Relaxed crystal structures

Bi2O3 (P63mc), relaxed in r2SCANh:
{"group": "P6_3mc", "cell": {"a": 7.67, "c": 5.935}, "sites": [["Bi", "2b", "1/3", "2/3", 0.02], ["Bi", "6c", 0.8255, 0.1745, 0.0247], ["O", "6c", 0.126, 0.874, 0.133], ["O", "6c", 0.4605, 0.5395, 0.8044]]}

Bi2O3 (Pnma), relaxed in r2SCANh:
{"group": "Pnma", "cell": {"a": 9.978, "b": 3.486, "c": 9.562}, "sites": [["Bi", "4c", 0.4991, 0.25, 0.1753], ["Bi", "4c", 0.6556, 0.75, 0.4707], ["O", "4c", 0.5885, 0.75, 0.0771], ["O", "4c", 0.6693, 0.25, 0.3173], ["O", "4c", 0.4547, 0.75, 0.3966]]}

Bi2O3 (R-3c), relaxed in r2SCANh:
{"group": "R-3c", "cell": {"a": 6.368, "c": 13.741}, "sites": [["Bi", "12c", 0, 0, 0.1357], ["O", "18e", 0.2478, 0, 0.25]]}

Bi2O3 (Pbcn), relaxed in r2SCANh:
{"group": "Pbcn", "cell": {"a": 10.579, "b": 5.639, "c": 5.991}, "sites": [["Bi", "8d", 0.097, 0.7457, 0.034], ["O", "8d", 0.9075, 0.6286, 0.0934], ["O", "4c", 0, 0.0527, 0.25]]}

Bi2O3 (C2/c), relaxed in r2SCANh:
{"group": "C2/c", "cell": {"a": 12.488, "b": 5.704, "c": 5.952, "beta": 126.79}, "sites": [["Bi", "8f", 0.8974, 0.7468, 0.4087], ["O", "4e", 0, 1.0448, 0.75], ["O", "8f", 0.0981, 0.6289, 0.7163]]}

Bi2O3 (C2/c), relaxed in r2SCANh:
{"group": "C2/c", "cell": {"a": 10.169, "b": 6.842, "c": 5.772, "beta": 125.2}, "sites": [["Bi", "8f", 0.8849, 0.7541, 0.4104], ["O", "4e", 0, 0.9669, 0.75], ["O", "8f", 0.1458, 0.6218, 0.7793]]}

Bi2O3 (Pbcn), relaxed in HSE06:
{"group": "Pbcn", "cell": {"a": 12.037, "b": 5.555, "c": 5.537}, "sites": [["Bi", "8d", 0.1258, 0.1912, 0.0573], ["O", "4c", 0, 0.9572, 0.25], ["O", "8d", 0.2047, 0.1023, 0.4027]]}

Bi2O3 (C2/m), relaxed in r2SCANh:
{"group": "C2/m", "cell": {"a": 13.993, "b": 3.91, "c": 8.839, "beta": 101.04}, "sites": [["Bi", "4i", 0.6297, 0, 0.5096], ["Bi", "4i", 0.702, 0, 0.1405], ["Bi", "4i", 0.9774, 0, 0.1927], ["O", "4i", 0.1234, 0, 0.3488], ["O", "4i", 0.8062, 0, -0.0175], ["O", "4i", 0.8415, 0, 0.3087], ["O", "4i", 0.4851, 0, 0.3505], ["O", "2b", 0, 0.5, 0]]}
